Relaxed structures from a DFT study of atomic S adsorbed on bare CoSi2(111), ending in a Si-Co-Si trilayer

They can include metastable forms and reference structures, such as a clean host or a free molecule. Learned potentials proposed many of the starting structures, and made any amorphous part.

A slab (Co27SSi54), relaxed in rev-vdW-DF2 with the first 27 atoms held:
82
Lattice="11.3464 0 0 -5.6732 9.8263 0 0 0 25.195" pbc="T T F"
Si 0 0 5.039
Si 3.782 0 5.039
Si 7.564 0 5.039
Si -1.891 3.275 5.039
Si 1.891 3.275 5.039
Si 5.673 3.275 5.039
Si -3.782 6.551 5.039
Si 0 6.551 5.039
Si 3.782 6.551 5.039
Co 0 2.184 5.811
Co 3.782 2.184 5.811
Co 7.565 2.184 5.811
Co -1.891 5.459 5.811
Co 1.891 5.459 5.811
Co 5.673 5.459 5.811
Co -3.782 8.735 5.811
Co 0 8.735 5.811
Co 3.782 8.735 5.811
Si 1.891 1.091 6.583
Si 5.673 1.091 6.583
Si 9.455 1.091 6.583
Si 0 4.367 6.583
Si 3.782 4.367 6.583
Si 7.564 4.367 6.583
Si -1.891 7.642 6.583
Si 1.891 7.642 6.583
Si 5.673 7.642 6.583
Si 0.002 8.733 8.014
Si 0.012 2.176 8.077
Si 3.793 2.195 8.092
Si 7.565 2.191 8.108
Si -1.897 5.454 8.108
Si 1.897 5.458 8.108
Si 5.675 5.458 8.093
Si -3.788 8.719 8.092
Si 3.785 8.729 8.108
Co 5.673 1.036 8.95
Co 1.876 1.1 8.913
Co 9.493 1.112 8.92
Co 0 4.323 8.92
Co 3.787 4.369 8.926
Co 7.56 4.369 8.934
Co 5.674 7.637 8.926
Co -1.842 7.67 8.951
Co 1.833 7.676 8.97
Si 0 0.001 9.746
Si 3.711 0.041 9.657
Si 7.657 0.055 9.691
Si 1.89 3.275 9.746
Si 5.682 3.273 9.734
Si -0.002 6.441 9.691
Si -3.777 6.544 9.734
Si 3.776 6.554 9.74
Si 9.445 3.281 9.756
Co -0.066 8.773 10.522
Si 1.943 1.061 11.208
Si 5.694 1.177 11.23
Si 3.795 4.402 11.23
Si -1.954 7.58 11.23
Si 5.649 7.614 11.231
Si 9.469 1.066 11.261
Si 0.029 4.368 11.261
Si 7.53 4.387 11.268
Si 1.996 7.583 11.277
Co -0.014 6.635 12.002
Co 1.811 9.796 12.002
Co 1.938 3.218 12.077
Co 5.62 3.234 12.099
Co -1.884 3.272 12.065
Co 3.811 6.533 12.088
Co -3.773 6.617 12.099
Co -5.6 9.815 12.076
Si -0.013 2.191 12.736
Si 7.598 2.179 12.726
Si -1.871 5.433 12.726
Si 1.856 5.426 12.745
Si 3.793 8.781 12.745
Si 3.774 2.046 12.754
Si 5.726 5.429 12.801
Si -3.67 8.808 12.756
Si 0.042 8.709 12.964
S -1.862 9.808 13.879

A slab (Co27SSi54), relaxed in vdW-DF2 with the first 27 atoms held:
82
Lattice="11.6053 0 0 -5.8027 10.0505 0 0 0 25.77" pbc="T T F"
Si 0 0 5.154
Si 3.869 0 5.154
Si 7.737 0 5.154
Si -1.934 3.35 5.154
Si 1.934 3.35 5.154
Si 5.802 3.35 5.154
Si -3.869 6.7 5.154
Si 0 6.7 5.154
Si 3.869 6.7 5.154
Co 0 2.234 5.944
Co 3.869 2.234 5.944
Co 7.737 2.234 5.944
Co -1.934 5.584 5.944
Co 1.934 5.584 5.944
Co 5.802 5.584 5.944
Co -3.869 8.934 5.944
Co 0 8.934 5.944
Co 3.869 8.934 5.944
Si 1.934 1.116 6.733
Si 5.802 1.116 6.733
Si 9.671 1.116 6.733
Si 0 4.466 6.733
Si 3.869 4.466 6.733
Si 7.737 4.466 6.733
Si -1.934 7.817 6.733
Si 1.934 7.817 6.733
Si 5.802 7.817 6.733
Si 0.015 8.926 8.196
Si 0.026 2.217 8.257
Si 3.89 2.247 8.273
Si 7.751 2.25 8.285
Si -1.942 5.562 8.285
Si 1.934 5.58 8.283
Si 5.796 5.587 8.263
Si -3.871 8.908 8.273
Si 3.87 8.935 8.283
Co 9.712 1.144 9.131
Co -0.004 4.417 9.131
Co 3.869 4.463 9.136
Co 5.806 7.818 9.136
Co 1.939 1.114 9.164
Co 5.831 1.057 9.15
Co 7.723 4.475 9.159
Co -1.868 7.822 9.151
Co 1.87 7.854 9.19
Si 3.824 0.025 9.755
Si 7.838 0.048 9.928
Si 0.008 6.587 9.928
Si 5.809 3.345 9.985
Si 1.928 3.362 9.987
Si 9.654 3.359 9.999
Si -3.861 6.697 9.985
Si 3.867 6.701 9.985
Si 5.789 10.049 9.987
Co -0.185 9.041 10.863
Si 9.687 1.086 11.537
Si 1.846 1.167 11.472
Si 5.89 1.231 11.502
Si 0.034 4.468 11.537
Si 3.877 4.508 11.482
Si -1.989 7.682 11.502
Si 2.048 7.752 11.542
Si 5.772 7.789 11.483
Si 7.679 4.5 11.563
Co 0.005 6.769 12.284
Co 1.877 10.012 12.284
Co 1.983 3.279 12.384
Co 5.718 3.281 12.417
Co 9.664 3.354 12.361
Co 3.911 6.675 12.371
Co -3.851 6.808 12.417
Co -5.717 10.045 12.383
Si 7.77 2.225 13.051
Si -0.036 2.254 13.078
Si 1.913 5.544 13.064
Si 5.864 5.549 13.13
Si -1.911 5.559 13.051
Si 3.892 8.971 13.064
Si 3.839 2.218 13.268
Si 0.134 8.855 13.331
Si -3.873 8.965 13.27
S 3.81 0.033 14.191

A slab (Co27SSi54), relaxed in RPBE with the first 27 atoms held:
82
Lattice="11.4353 0 0 -5.7177 9.9033 0 0 0 25.3925" pbc="T T F"
Si 0 0 5.079
Si 3.812 0 5.079
Si 7.624 0 5.079
Si -1.905 3.301 5.079
Si 1.905 3.301 5.079
Si 5.717 3.301 5.079
Si -3.812 6.602 5.079
Si 0 6.602 5.079
Si 3.812 6.602 5.079
Co 0 2.201 5.856
Co 3.812 2.201 5.856
Co 7.624 2.201 5.856
Co -1.906 5.502 5.856
Co 1.905 5.502 5.856
Co 5.717 5.502 5.856
Co -3.812 8.803 5.856
Co 0 8.803 5.856
Co 3.812 8.803 5.856
Si 1.905 1.1 6.635
Si 5.717 1.1 6.635
Si 9.529 1.1 6.635
Si 0 4.401 6.635
Si 3.812 4.401 6.635
Si 7.624 4.401 6.635
Si -1.906 7.702 6.635
Si 1.905 7.702 6.635
Si 5.717 7.702 6.635
Si 0.014 2.192 8.139
Si 0.003 8.801 8.074
Si 3.822 2.215 8.155
Si 7.626 2.209 8.171
Si -1.912 5.495 8.171
Si 1.914 5.501 8.171
Si 5.72 5.501 8.154
Si -3.82 8.787 8.155
Si 3.815 8.796 8.171
Co 5.718 1.047 9.016
Co 1.892 1.108 8.986
Co 9.57 1.119 8.989
Co 0.003 4.356 8.989
Co 3.818 4.405 8.996
Co 7.618 4.405 9.004
Co -1.859 7.729 9.017
Co 1.85 7.734 9.04
Co 5.718 7.694 8.996
Si 3.742 0.04 9.711
Si 7.719 0.057 9.759
Si 1.908 3.303 9.818
Si 5.726 3.298 9.808
Si 9.52 3.306 9.82
Si -0.002 6.49 9.759
Si -3.806 6.597 9.808
Si 3.804 6.606 9.819
Si 5.717 9.9 9.818
Co -0.062 8.839 10.589
Si 1.956 1.071 11.291
Si 9.542 1.075 11.347
Si 5.734 1.184 11.313
Si 0.028 4.402 11.347
Si 3.823 4.437 11.319
Si -1.97 7.644 11.313
Si 5.693 7.675 11.32
Si 7.59 4.421 11.354
Si 2.011 7.642 11.368
Co -1.9 3.298 12.144
Co -0.017 6.691 12.09
Co 1.82 9.874 12.09
Co 1.958 3.247 12.171
Co 5.661 3.263 12.193
Co 3.841 6.585 12.188
Co -3.807 6.67 12.193
Co -5.645 9.886 12.17
Si 3.803 2.013 12.8
Si -0.012 2.208 12.802
Si 7.654 2.197 12.793
Si -1.888 5.477 12.793
Si 1.864 5.475 12.82
Si -3.656 8.902 12.802
Si 3.814 8.852 12.82
Si 5.772 5.471 12.875
Si 0.023 8.788 13.043
S -1.875 9.885 13.988
